Relaxed point defects in In2Ge2O7 (Fd-3m)

Each is one defect in a periodic cell, named by the atoms that it adds and removes. Nearby atoms may have rearranged, and its site needn't be the most stable one. Unless it was free, the lattice is the bulk crystal's, which may come from another functional.

One interstitial In atom (Ge16In17O56, charge +3), loosely relaxed in r2SCAN:
89
Lattice="0 9.7381 0 -9.7381 0 0 0 0 9.7381" pbc="T T T"
Ge -0.058 4.812 0.081
O -1.354 3.528 0.715
O -6.151 8.451 0.722
O -1.863 1.036 0.966
O -3.841 3.006 0.965
O -5.775 1.124 1.175
O -8.582 1.196 1.21
O -6.553 6.044 1.167
O -3.672 6.026 1.207
O -8.558 8.053 1.168
O -3.74 8.833 1.171
O -8.619 4.128 1.381
O -0.742 5.998 1.374
O -6.213 3.6 1.627
O -1.263 8.404 1.625
Ge -5.056 2.383 2.335
In -4.962 7.271 2.348
In -7.334 9.643 2.347
Ge -2.485 9.556 2.334
In -2.313 2.562 2.4
Ge -7.271 4.925 2.451
Ge -9.68 7.339 2.451
In -9.26 2.541 2.656
In -2.324 5.35 2.651
O -3.741 1.129 2.975
O -8.413 6.195 3.269
O -3.985 3.65 3.449
O -1.218 0.89 3.451
O -5.949 5.612 3.567
O -6.084 8.522 3.619
O -8.993 8.66 3.568
O -6.078 1.664 3.661
O -1.125 3.747 3.688
O -3.204 8.53 3.657
O -7.947 3.781 3.818
O -1.088 6.663 3.814
O -8.443 1.284 4.141
O -3.586 6.164 4.136
In -4.847 0.023 4.798
Ge -9.736 0.089 4.82
Ge -4.78 4.87 4.817
In -9.633 4.977 4.938
In -7.258 7.35 4.91
Ge -7.186 2.458 4.955
Ge -2.411 7.423 4.951
In -2.245 2.622 5.275
O -5.842 3.559 5.615
O -1.312 8.767 5.613
O -0.622 1.444 5.923
O -3.423 4.248 5.919
O -3.624 1.247 6.001
O -5.622 6.038 6.034
O -8.571 8.984 6.036
O -6.505 1.164 6.091
O -3.706 8.103 6.086
O -8.324 3.265 6.229
O -8.458 6.148 6.152
O -1.603 6.284 6.223
O -6.138 8.47 6.505
O -1.022 3.847 6.607
In -4.954 2.318 7.283
Ge -9.641 2.468 7.323
Ge -2.401 4.967 7.319
Ge -4.926 7.261 7.269
Ge -7.348 9.68 7.272
In -2.55 9.655 7.281
In -7.268 4.9 7.359
In -9.707 7.335 7.362
O -8.561 1.154 8.065
O -3.711 6.05 8.062
O -1.283 1.623 8.303
O -3.25 3.59 8.302
O -6.164 0.693 8.504
O -6.099 3.595 8.515
O -6.144 6.479 8.478
O -4.175 8.446 8.5
O -8.127 8.46 8.479
O -1.273 8.511 8.513
O -8.99 3.557 8.683
O -1.307 5.621 8.677
O -3.749 1.122 8.801
O -8.586 6.016 9.005
Ge -2.517 2.355 9.43
In -7.339 2.337 9.666
In -4.881 4.818 9.712
Ge -7.358 7.246 9.698
In -2.531 7.27 9.663
Ge -4.951 9.656 9.689
In -0.051 9.727 9.715

One interstitial In atom (Ge16In17O56, charge +1), loosely relaxed in r2SCAN:
89
Lattice="0 9.7381 0 -9.7381 0 0 0 0 9.7381" pbc="T T T"
Ge -2.471 2.489 0.037
Ge -7.248 7.266 0.038
In -7.284 2.452 0.069
O -1.269 3.773 0.7
O -5.964 8.469 0.703
O -3.457 6.279 1.021
O -0.587 6.209 1.091
O -3.527 9.151 1.092
O -5.694 1.118 1.243
O -8.621 4.041 1.242
O -8.512 1.224 1.263
O -1.634 1.345 1.278
O -3.737 3.102 1.307
O -6.64 5.997 1.307
O -8.393 8.101 1.279
O -1.109 8.628 1.607
O -6.24 3.498 1.868
In -2.021 5.062 2.233
In -4.672 7.718 2.236
In -4.751 4.992 2.321
Ge -2.36 0.053 2.421
Ge -9.686 7.376 2.421
Ge -4.929 2.221 2.495
In -0.027 2.372 2.511
Ge -7.52 4.806 2.495
In -7.363 9.708 2.51
O -3.677 1.117 3.26
O -8.626 6.056 3.26
O -1.274 6.598 3.527
O -3.138 8.467 3.529
O -1.275 3.661 3.639
O -6.075 8.463 3.64
O -1.228 0.775 3.695
O -6.153 1.53 3.719
O -8.209 3.581 3.717
O -8.962 8.506 3.697
O -4.303 3.496 3.809
O -6.246 5.434 3.811
O -8.563 1.17 4.158
O -3.744 5.998 4.209
Ge -2.473 7.265 4.813
Ge -7.363 2.373 4.928
In -2.503 2.453 4.851
In -0.029 4.794 4.926
In -7.284 7.234 4.85
In -4.944 9.71 4.927
Ge -0.033 9.702 4.913
Ge -4.932 4.807 5.087
O -1.26 8.476 5.608
O -6.154 3.582 5.773
O -1.635 6.022 5.956
O -3.714 8.103 5.957
O -6.593 1.172 6.13
O -3.698 1.224 6.078
O -0.808 1.174 6.127
O -8.565 3.143 6.128
O -8.514 6.039 6.077
O -8.563 8.929 6.128
O -3.68 4.042 6.189
O -5.696 6.057 6.192
O -1.23 3.606 6.526
O -6.132 8.507 6.528
In -2.417 0.054 7.248
Ge -2.359 4.882 7.25
In -9.683 7.32 7.249
In -4.945 2.373 7.331
Ge -0.034 2.389 7.336
In -7.365 4.791 7.33
Ge -4.856 7.378 7.251
Ge -7.348 9.703 7.337
O -3.526 6.212 7.891
O -8.563 1.174 8.111
O -1.107 5.696 8.411
O -4.041 8.63 8.412
O -1.118 8.619 8.421
O -6.131 0.776 8.532
O -8.962 3.607 8.53
O -1.261 1.692 8.562
O -6.075 3.663 8.578
O -3.135 3.776 8.576
O -5.96 6.603 8.578
O -8.045 8.477 8.564
O -3.715 1.348 8.939
O -8.39 6.023 8.937
In -4.672 5.065 9.324
In -2.293 7.443 9.596
In -9.683 0.054 9.721
Ge -4.855 0.054 9.664
Ge -9.683 4.882 9.662

One interstitial In atom (Ge16In17O56, charge +2, atomic moments summing to 0.8 μB), loosely relaxed in r2SCAN:
89
Lattice="0 9.7381 0 -9.7381 0 0 0 0 9.7381" pbc="T T T"
Ge -2.468 2.511 0.035
Ge -7.226 7.269 0.036
In -7.295 2.442 0.057
O -1.263 3.787 0.696
O -5.951 8.475 0.699
O -3.535 6.203 1.102
O -0.623 6.233 1.067
O -3.504 9.115 1.068
O -5.676 1.121 1.242
O -8.617 4.061 1.241
O -8.518 1.219 1.26
O -1.662 1.376 1.291
O -3.746 3.205 1.317
O -6.535 5.991 1.318
O -8.362 8.075 1.292
O -1.089 8.648 1.6
O -6.242 3.496 1.865
In -1.982 5.045 2.25
In -4.77 4.969 2.343
In -4.69 7.756 2.252
Ge -2.355 0.057 2.413
Ge -9.681 7.382 2.412
Ge -4.933 2.222 2.499
In -0.023 2.363 2.52
Ge -7.517 4.804 2.499
In -7.373 9.713 2.52
O -3.679 1.117 3.241
O -8.624 6.056 3.241
O -1.272 6.603 3.511
O -3.135 8.469 3.514
O -1.273 3.654 3.647
O -6.084 8.464 3.648
O -1.232 0.773 3.698
O -6.155 1.529 3.718
O -8.208 3.58 3.718
O -8.964 8.503 3.699
O -4.3 3.492 3.813
O -6.248 5.437 3.814
O -3.754 5.988 4.107
O -8.567 1.168 4.158
Ge -2.472 7.266 4.792
Ge -7.367 2.369 4.93
In -2.492 2.441 4.862
In -0.024 4.782 4.936
In -7.297 7.245 4.863
In -4.955 9.713 4.937
Ge -0.037 9.699 4.914
Ge -4.936 4.803 5.087
O -1.266 8.47 5.61
O -6.156 3.58 5.773
O -1.663 6.008 5.924
O -3.728 8.075 5.926
O -6.595 1.169 6.13
O -3.695 1.217 6.083
O -0.81 1.17 6.13
O -8.568 3.142 6.129
O -8.52 6.041 6.083
O -8.566 8.927 6.131
O -3.681 4.06 6.191
O -5.678 6.056 6.192
O -1.234 3.602 6.528
O -6.134 8.504 6.529
Ge -2.353 4.89 7.245
Ge -4.847 7.384 7.246
In -2.405 0.049 7.251
In -4.956 2.363 7.325
Ge -0.037 2.387 7.339
In -7.375 4.781 7.325
In -9.687 7.332 7.252
Ge -7.35 9.7 7.339
O -3.501 6.235 7.928
O -8.566 1.171 8.113
O -1.085 5.702 8.389
O -1.141 8.596 8.444
O -4.035 8.652 8.391
O -6.133 0.774 8.534
O -8.962 3.604 8.533
O -1.266 1.691 8.568
O -6.081 3.656 8.576
O -3.129 3.793 8.575
O -5.943 6.609 8.577
O -8.046 8.472 8.569
O -3.728 1.38 8.965
O -8.357 6.01 8.965
In -4.687 5.049 9.288
In -2.327 7.411 9.631
In -9.688 0.05 9.708
Ge -4.847 0.061 9.657
Ge -9.676 4.89 9.656

O in place of one Ge atom (Ge15In16O57, charge +2, atomic moments summing to 3.5 μB), loosely relaxed in r2SCAN:
88
Lattice="0 9.7381 0 -9.7381 0 0 0 0 9.7381" pbc="T T T"
In -7.306 2.431 0.02
Ge -0.019 4.872 0.024
In -2.408 7.302 0.025
Ge -4.868 9.722 0.013
O -1.238 3.652 0.761
O -6.086 8.507 0.754
O -3.695 3.191 1.137
O -3.661 6.078 1.149
O -8.533 1.219 1.208
O -5.684 1.229 1.206
O -1.657 1.224 1.232
O -6.577 6.072 1.15
O -0.792 6.078 1.225
O -8.538 8.09 1.201
O -8.539 4.081 1.256
O -3.681 8.994 1.262
O -6.061 3.712 1.71
O -1.246 8.52 1.652
Ge -2.425 0.011 2.44
In -0.014 2.429 2.408
Ge -4.901 2.452 2.397
In -2.439 4.792 2.365
Ge -7.315 4.905 2.429
In -4.859 7.331 2.399
Ge -0.029 7.319 2.403
In -7.319 9.734 2.391
O -3.657 1.275 3.191
O -8.597 6.087 3.194
O -3.876 3.52 3.625
O -6.134 5.882 3.553
O -1.28 6.553 3.639
O -9.014 8.518 3.644
O -6.1 8.589 3.627
O -1.234 0.773 3.67
O -6.058 1.733 3.68
O -1.162 3.645 3.651
O -7.996 3.738 3.729
O -3.212 8.6 3.704
O -3.536 6.104 3.85
O -8.529 1.227 4.049
Ge -7.339 2.406 4.83
In -7.385 7.352 4.805
In -4.88 0.004 4.865
Ge -0.008 0.006 4.861
In -2.347 2.39 4.918
In -9.723 4.852 4.881
Ge -2.445 7.327 4.888
O -5.343 4.905 5.338
O -1.219 8.515 5.68
O -6.072 3.804 5.809
O -1.721 6.045 6.037
O -8.491 9.008 6.042
O -3.629 1.123 6.094
O -0.742 1.229 6.086
O -6.497 1.279 6.091
O -8.453 3.181 6.115
O -5.85 5.995 6.073
O -8.558 6.108 6.09
O -3.711 7.985 6.055
O -3.542 3.776 6.226
O -6.092 8.469 6.512
O -1.111 3.693 6.562
Ge -9.703 2.421 7.32
Ge -2.391 4.873 7.307
In -0.011 7.321 7.297
Ge -7.293 9.732 7.288
In -2.4 9.726 7.322
In -4.85 2.324 7.385
In -7.448 4.87 7.439
Ge -4.848 7.321 7.351
O -3.727 5.991 7.993
O -8.485 1.219 8.083
O -6.053 0.717 8.495
O -1.196 1.64 8.523
O -6.095 3.62 8.536
O -3.156 3.626 8.499
O -1.234 5.673 8.525
O -6.12 6.542 8.475
O -8.09 8.516 8.489
O -1.211 8.514 8.534
O -8.976 3.648 8.558
O -4.053 8.483 8.552
O -3.643 1.19 8.976
O -8.549 6.089 8.983
In -9.721 0.002 9.718
Ge -2.422 2.402 9.733
In -4.892 4.877 9.704
Ge -7.323 7.322 9.718

O in place of one Ge atom (Ge15In16O57, charge -2), loosely relaxed in r2SCAN:
88
Lattice="0 9.7381 0 -9.7381 0 0 0 0 9.7381" pbc="T T T"
Ge -9.699 4.837 0.045
In -4.917 4.924 0.038
Ge -7.334 7.307 0.005
In -7.294 2.468 0.06
O -1.217 3.583 0.748
O -6.189 8.607 0.812
O -3.719 3.19 1.045
O -8.613 8.053 1.144
O -3.706 8.908 1.136
O -8.55 1.199 1.188
O -1.746 1.157 1.161
O -5.672 1.277 1.176
O -6.602 6.091 1.199
O -8.491 4.068 1.289
O -0.756 6 1.293
O -3.648 6.073 1.265
O -1.276 8.459 1.615
O -6.02 3.721 1.754
In -9.697 2.448 2.423
Ge -4.829 2.42 2.432
In -2.465 4.714 2.384
In -4.968 7.325 2.399
Ge -0.009 7.298 2.437
Ge -2.499 9.652 2.39
In -7.336 0.056 2.484
Ge -7.202 4.953 2.537
O -3.818 0.956 3.137
O -8.511 6.136 3.222
O -3.762 3.412 3.507
O -3.23 8.311 3.546
O -9.026 8.629 3.549
O -1.301 0.761 3.603
O -6.105 1.727 3.638
O -1.094 3.655 3.642
O -6.004 5.884 3.588
O -1.15 6.574 3.721
O -6.141 8.594 3.677
O -7.959 3.772 3.759
O -8.568 1.315 4.06
O -3.35 5.823 4.216
Ge -0.022 0.038 4.821
In -2.414 2.406 4.797
In -9.729 4.909 4.841
In -4.934 0.015 4.894
Ge -7.245 2.498 4.92
In -7.162 7.166 4.895
Ge -2.394 7.318 4.896
O -4.195 5.21 5.201
O -1.309 8.638 5.615
O -6.06 3.523 5.878
O -3.441 4.216 5.931
O -6.625 1.117 6.001
O -0.792 1.276 6.02
O -3.737 8.003 6.007
O -8.577 8.941 6.043
O -3.671 1.242 6.063
O -8.559 3.197 6.089
O -8.587 6.072 6.076
O -1.604 6.206 6.202
O -5.991 6.164 6.347
O -1.184 3.704 6.558
O -6.056 8.607 6.567
In -7.297 4.766 7.21
In -4.933 2.442 7.297
Ge -0.019 2.432 7.291
Ge -2.368 4.921 7.341
In -9.697 7.314 7.308
Ge -4.941 7.29 7.313
Ge -7.357 9.725 7.265
In -2.492 9.722 7.278
O -8.595 1.162 8.04
O -3.647 6.087 8.063
O -3.207 3.606 8.374
O -6.156 0.795 8.503
O -1.26 1.626 8.471
O -8.093 8.483 8.478
O -1.243 8.5 8.493
O -4.099 8.566 8.451
O -8.974 3.59 8.57
O -6.101 3.682 8.614
O -1.222 5.63 8.622
O -5.925 6.668 8.756
O -3.707 1.213 8.917
O -8.484 6.035 8.945
Ge -4.926 0.01 9.703
Ge -2.471 2.408 9.667
In -2.477 7.282 9.726
In -0.047 9.723 9.724

O in place of one Ge atom (Ge15In16O57, charge +3, atomic moments summing to 2.6 μB), loosely relaxed in r2SCAN:
88
Lattice="0 9.7381 0 -9.7381 0 0 0 0 9.7381" pbc="T T T"
Ge -2.416 2.402 0
Ge -0.026 4.868 0.021
In -2.392 7.298 0.034
Ge -4.864 9.731 0.022
O -6.086 8.516 0.749
O -1.247 3.658 0.755
O -3.698 3.208 1.125
O -8.53 1.221 1.207
O -5.688 1.245 1.192
O -1.65 1.227 1.235
O -8.546 4.06 1.235
O -6.579 6.099 1.21
O -3.663 6.085 1.157
O -0.791 6.074 1.225
O -8.536 8.101 1.211
O -3.685 9.002 1.273
O -1.251 8.521 1.649
O -6.056 3.726 1.708
Ge -2.425 0.018 2.444
In -0.036 2.412 2.412
Ge -4.901 2.454 2.395
In -2.442 4.778 2.364
Ge -7.353 4.868 2.407
Ge -0.037 7.313 2.398
In -4.818 7.374 2.397
In -7.309 9.724 2.38
O -3.67 1.27 3.17
O -8.6 6.074 3.198
O -6.152 5.899 3.531
O -1.292 6.561 3.631
O -6.103 8.575 3.629
O -1.249 0.778 3.68
O -6.066 1.723 3.669
O -3.872 3.493 3.651
O -7.994 3.713 3.719
O -1.157 3.651 3.653
O -9.04 8.504 3.65
O -3.219 8.601 3.709
O -3.526 6.093 3.867
O -8.541 1.193 4.031
Ge -7.364 2.353 4.808
In -7.439 7.414 4.802
Ge -0.028 0.003 4.863
In -2.347 2.413 4.946
In -9.714 4.847 4.883
Ge -2.442 7.326 4.895
In -4.87 9.736 4.862
O -5.415 4.922 5.295
O -1.22 8.512 5.688
O -6.108 3.851 5.75
O -1.697 6.041 6.031
O -8.491 9.018 6.041
O -3.623 1.115 6.094
O -0.736 1.231 6.088
O -6.485 1.282 6.089
O -8.433 3.172 6.103
O -5.82 5.978 6.061
O -8.525 6.107 6.09
O -3.713 7.98 6.059
O -3.586 3.778 6.272
O -1.102 3.692 6.544
O -6.093 8.451 6.524
In -2.385 0.002 7.325
Ge -9.698 2.419 7.314
Ge -2.381 4.878 7.295
In -0.004 7.316 7.302
Ge -7.289 9.73 7.291
In -4.834 2.289 7.411
Ge -4.823 7.354 7.385
In -7.465 4.871 7.468
O -3.713 6.004 7.992
O -8.474 1.223 8.085
O -6.041 0.706 8.487
O -1.193 1.643 8.522
O -8.981 3.648 8.547
O -6.088 3.622 8.508
O -3.151 3.632 8.486
O -1.216 5.674 8.514
O -6.102 6.532 8.494
O -8.09 8.508 8.486
O -1.205 8.512 8.534
O -4.031 8.497 8.573
O -3.633 1.191 8.986
O -8.533 6.083 9.008
In -9.724 0.004 9.72
In -7.307 2.423 9.735
In -4.887 4.877 9.704
Ge -7.322 7.332 9.731

O in place of one Ge atom (Ge15In16O57, charge +1, atomic moments summing to 2.6 μB), loosely relaxed in r2SCAN:
88
Lattice="0 9.7381 0 -9.7381 0 0 0 0 9.7381" pbc="T T T"
In -7.292 2.425 0.029
Ge -2.425 2.412 0.007
Ge -0.033 4.867 0.025
In -2.419 7.297 0.017
Ge -4.866 9.723 0.014
O -1.237 3.65 0.784
O -6.086 8.502 0.755
O -6.565 6.043 1.116
O -3.662 6.08 1.145
O -8.532 1.217 1.214
O -5.668 1.224 1.225
O -1.661 1.215 1.227
O -3.688 3.177 1.161
O -8.536 4.073 1.24
O -0.786 6.086 1.228
O -8.53 8.087 1.196
O -3.667 8.97 1.238
O -6.059 3.691 1.715
O -1.231 8.521 1.657
In -7.299 0.007 2.405
In -0.021 2.434 2.415
Ge -4.861 2.462 2.44
Ge -7.31 4.881 2.406
In -2.454 4.864 2.446
In -4.874 7.308 2.407
Ge -0.011 7.323 2.418
Ge -2.433 9.737 2.432
O -3.676 1.198 3.195
O -8.537 6.099 3.166
O -6.198 5.912 3.543
O -3.861 3.591 3.603
O -8.979 8.54 3.638
O -6.089 8.594 3.633
O -1.235 0.766 3.662
O -6.053 1.747 3.694
O -8.006 3.732 3.72
O -1.15 3.653 3.657
O -1.171 6.553 3.676
O -3.195 8.544 3.678
O -3.61 6.144 3.854
O -8.533 1.24 4.061
Ge -7.337 2.419 4.843
In -7.375 7.373 4.828
In -4.858 0.002 4.855
Ge -0.014 0.009 4.862
In -2.415 2.43 4.869
In -9.721 4.873 4.869
Ge -2.443 7.273 4.857
O -5.333 4.867 5.339
O -1.221 8.503 5.661
O -6.089 3.773 5.844
O -3.635 1.144 6.088
O -0.759 1.226 6.083
O -6.505 1.271 6.094
O -8.465 3.188 6.119
O -5.834 5.979 6.07
O -1.719 6.038 6.051
O -8.552 6.109 6.091
O -3.687 7.992 6.056
O -8.5 9.009 6.052
O -3.557 3.831 6.184
O -6.09 8.47 6.503
O -1.131 3.683 6.557
Ge -7.293 -0.001 7.292
Ge -9.717 2.417 7.314
Ge -2.417 4.849 7.304
Ge -4.845 7.316 7.334
In -0.034 7.306 7.287
In -2.409 9.724 7.293
In -4.829 2.366 7.373
In -7.445 4.869 7.444
O -3.728 5.999 8.002
O -8.492 1.219 8.084
O -6.057 0.725 8.502
O -1.201 1.645 8.527
O -3.167 3.634 8.533
O -1.248 5.659 8.528
O -6.129 6.547 8.453
O -8.089 8.516 8.489
O -4.064 8.489 8.536
O -1.219 8.515 8.527
O -8.985 3.646 8.553
O -6.096 3.623 8.551
O -3.643 1.191 8.976
O -8.563 6.09 8.976
In -4.869 4.853 9.717
Ge -7.319 7.314 9.71
In -9.727 9.736 9.721

O in place of one Ge atom (Ge15In16O57, charge -1, atomic moments summing to 0.9 μB), loosely relaxed in r2SCAN:
88
Lattice="0 9.7381 0 -9.7381 0 0 0 0 9.7381" pbc="T T T"
Ge -9.718 4.833 0.042
In -4.905 4.892 0.044
In -2.457 7.281 0.017
In -7.314 2.467 0.057
O -1.232 3.591 0.751
O -6.156 8.547 0.772
O -3.733 3.176 1.032
O -6.58 6.059 1.145
O -8.551 1.196 1.193
O -5.683 1.245 1.211
O -1.734 1.16 1.159
O -8.587 8.048 1.179
O -3.697 8.917 1.163
O -8.502 4.064 1.284
O -0.773 6.013 1.28
O -3.651 6.067 1.271
O -1.262 8.465 1.631
O -6.026 3.707 1.758
In -9.704 2.437 2.431
Ge -4.816 2.431 2.436
In -2.42 4.749 2.393
In -4.96 7.328 2.392
Ge -0.022 7.289 2.444
Ge -2.482 9.662 2.397
In -7.326 0.056 2.471
Ge -7.22 4.941 2.512
O -3.77 0.997 3.155
O -8.552 6.101 3.217
O -3.728 3.45 3.487
O -1.262 0.756 3.596
O -6.058 5.919 3.565
O -3.228 8.332 3.576
O -9.007 8.576 3.595
O -6.057 1.748 3.679
O -1.075 3.657 3.652
O -1.217 6.536 3.705
O -6.117 8.621 3.659
O -7.944 3.763 3.758
O -8.529 1.291 4.061
O -3.485 5.886 4.266
Ge -0.003 0.04 4.829
In -2.401 2.399 4.78
In -7.224 7.235 4.834
In -4.912 0.039 4.878
Ge -7.237 2.5 4.93
In -9.688 4.887 4.867
Ge -2.386 7.343 4.919
O -4.323 5.092 5.098
O -1.275 8.63 5.622
O -6.075 3.542 5.918
O -3.515 4.259 5.931
O -6.593 1.118 6.028
O -0.784 1.279 6.017
O -3.661 1.262 6.065
O -8.568 3.212 6.086
O -8.508 6.092 6.094
O -3.696 8.065 6.055
O -8.569 8.954 6.057
O -5.794 6.156 6.203
O -1.596 6.203 6.199
O -1.227 3.703 6.536
O -6.105 8.537 6.557
In -7.254 4.807 7.243
In -2.47 0.011 7.284
In -4.952 2.403 7.321
Ge -0.026 2.444 7.286
Ge -2.377 4.931 7.35
In -9.696 7.315 7.317
Ge -4.895 7.329 7.328
Ge -7.36 9.724 7.28
O -8.587 1.181 8.042
O -3.658 6.095 8.081
O -3.221 3.605 8.359
O -6.152 0.774 8.516
O -1.262 1.636 8.466
O -8.115 8.498 8.498
O -4.121 8.546 8.496
O -1.254 8.502 8.5
O -8.99 3.603 8.561
O -6.105 3.666 8.625
O -1.238 5.628 8.619
O -6.064 6.577 8.577
O -3.704 1.199 8.919
O -8.533 6.049 8.954
Ge -4.923 0.005 9.726
Ge -2.473 2.407 9.667
Ge -7.35 7.292 9.729
In -0.044 9.723 9.72

O in place of one In atom (Ge16In15O57, charge -1), loosely relaxed in r2SCAN:
88
Lattice="0 9.7381 0 -9.7381 0 0 0 0 9.7381" pbc="T T T"
Ge -2.47 2.538 0.004
In -4.957 4.792 0.033
Ge -7.209 7.276 0.015
O -0.458 9.294 0.354
O -1.386 3.897 0.711
O -5.867 8.378 0.728
O -0.743 6.315 1.052
O -3.448 8.996 1.099
O -3.802 3.248 1.166
O -6.503 5.954 1.19
O -3.673 6.078 1.158
O -5.597 1.088 1.259
O -8.497 1.246 1.315
O -8.675 4.15 1.265
O -1.811 1.537 1.431
O -8.218 7.931 1.434
O -0.959 8.796 1.547
O -6.242 3.516 1.652
Ge -2.487 0.143 2.425
Ge -4.955 2.403 2.425
In -0.021 2.406 2.422
Ge -7.363 4.795 2.433
In -2.492 4.878 2.434
Ge -9.628 7.266 2.41
In -4.871 7.274 2.428
In -7.343 9.724 2.43
O -3.737 1.217 3.272
O -8.596 5.988 3.27
O -1.311 6.639 3.452
O -3.165 8.52 3.536
O -4.163 3.65 3.599
O -1.253 3.651 3.636
O -6.153 5.602 3.636
O -6.1 8.499 3.645
O -1.275 0.721 3.729
O -6.144 1.633 3.659
O -8.117 3.592 3.665
O -9.03 8.459 3.728
O -3.708 6.086 4.016
O -8.567 1.165 4.182
Ge -4.912 4.849 4.829
Ge -2.447 7.307 4.803
Ge -7.337 2.396 4.884
In -2.46 2.43 4.874
In -0.005 4.817 4.905
In -7.32 7.282 4.872
In -4.888 9.72 4.897
Ge -0.037 9.698 4.937
O -6.111 3.63 5.628
O -1.246 8.473 5.785
O -1.709 5.962 5.854
O -3.744 8.035 5.917
O -3.678 4.073 6.027
O -6.506 1.195 6.092
O -3.634 1.198 6.123
O -0.776 1.191 6.148
O -8.541 3.222 6.097
O -8.54 6.099 6.123
O -5.667 6.06 6.056
O -8.53 8.958 6.14
O -1.232 3.624 6.508
O -6.099 8.507 6.517
Ge -2.433 4.875 7.201
Ge -4.859 7.304 7.224
In -4.893 2.425 7.294
Ge -0.002 2.432 7.35
In -7.317 4.844 7.302
Ge -7.294 9.736 7.345
In -2.32 0.168 7.463
In -9.561 7.426 7.46
O -3.578 6.15 7.93
O -8.437 1.294 8.009
O -1.158 5.732 8.365
O -4.007 8.562 8.409
O -6.044 0.725 8.535
O -1.29 1.807 8.517
O -6.157 3.582 8.52
O -9.014 3.686 8.538
O -3.269 3.736 8.484
O -5.989 6.475 8.515
O -7.93 8.448 8.516
O -1.152 8.588 8.803
O -3.655 1.275 8.982
O -8.451 6.076 8.977
In -2.53 7.194 9.569
In -7.424 2.303 9.681
Ge -0.024 4.946 9.71
Ge -4.794 9.72 9.723

O in place of one In atom (Ge16In15O57, charge -3), loosely relaxed in r2SCAN:
88
Lattice="0 9.7381 0 -9.7381 0 0 0 0 9.7381" pbc="T T T"
In -4.899 4.84 0.015
In -2.373 7.364 0.033
O -1.218 3.604 0.74
O -6.127 8.513 0.738
O -8.817 0.851 0.841
O -5.6 1.203 1.194
O -1.837 1.244 1.244
O -3.661 3.227 1.204
O -8.527 4.177 1.189
O -0.804 6.029 1.223
O -6.501 6.077 1.203
O -3.643 6.094 1.191
O -3.711 8.94 1.223
O -8.483 7.889 1.255
O -6.044 3.693 1.688
O -7.975 1.818 1.822
O -1.351 8.387 1.764
In -0.218 2.279 2.278
In -7.446 9.549 2.285
Ge -4.892 2.421 2.418
Ge -7.314 4.851 2.418
In -2.448 4.861 2.418
In -4.884 7.29 2.412
Ge -0.036 7.272 2.412
Ge -2.467 9.699 2.411
O -3.662 1.206 3.225
O -8.531 6.075 3.234
O -1.22 0.742 3.604
O -4.085 3.649 3.646
O -1.221 3.608 3.606
O -6.086 5.655 3.646
O -8.999 8.519 3.607
O -6.13 8.518 3.605
O -6.046 1.69 3.688
O -8.037 3.691 3.687
O -1.221 6.47 3.674
O -3.268 8.516 3.673
O -3.659 6.076 4.091
O -8.531 1.194 4.179
In -4.9 0.016 4.837
Ge -7.314 2.421 4.848
In -9.714 4.837 4.835
Ge -0.004 9.732 4.849
In -2.448 2.42 4.86
Ge -4.879 4.859 4.857
In -7.323 7.292 4.855
Ge -2.441 7.297 4.877
O -1.22 8.523 5.586
O -6.086 3.647 5.652
O -0.805 1.223 6.029
O -8.519 8.93 6.035
O -6.498 1.204 6.071
O -3.643 1.192 6.092
O -8.531 3.239 6.071
O -3.659 4.092 6.075
O -8.544 6.095 6.093
O -5.644 6.076 6.075
O -1.68 6.096 6.095
O -3.645 8.058 6.093
O -1.222 3.674 6.469
O -6.067 8.513 6.47
In -4.884 2.414 7.29
Ge -0.034 2.414 7.27
In -7.323 4.856 7.289
Ge -2.441 4.877 7.295
Ge -4.863 7.296 7.295
Ge -7.324 9.703 7.271
In -2.372 0.034 7.364
In -9.701 7.367 7.365
O -8.478 1.261 7.883
O -3.647 6.091 8.057
O -1.345 1.763 8.389
O -7.975 8.399 8.396
O -6.123 0.74 8.507
O -8.998 3.611 8.514
O -6.129 3.609 8.517
O -3.266 3.671 8.513
O -1.222 5.587 8.523
O -6.069 6.471 8.511
O -4.149 8.519 8.521
O -1.267 8.47 8.47
O -3.707 1.221 8.937
O -8.521 6.038 8.928
In -7.444 2.288 9.55
Ge -2.465 2.411 9.697
Ge -0.004 4.85 9.729
Ge -7.326 7.274 9.7
Ge -4.895 9.731 9.729
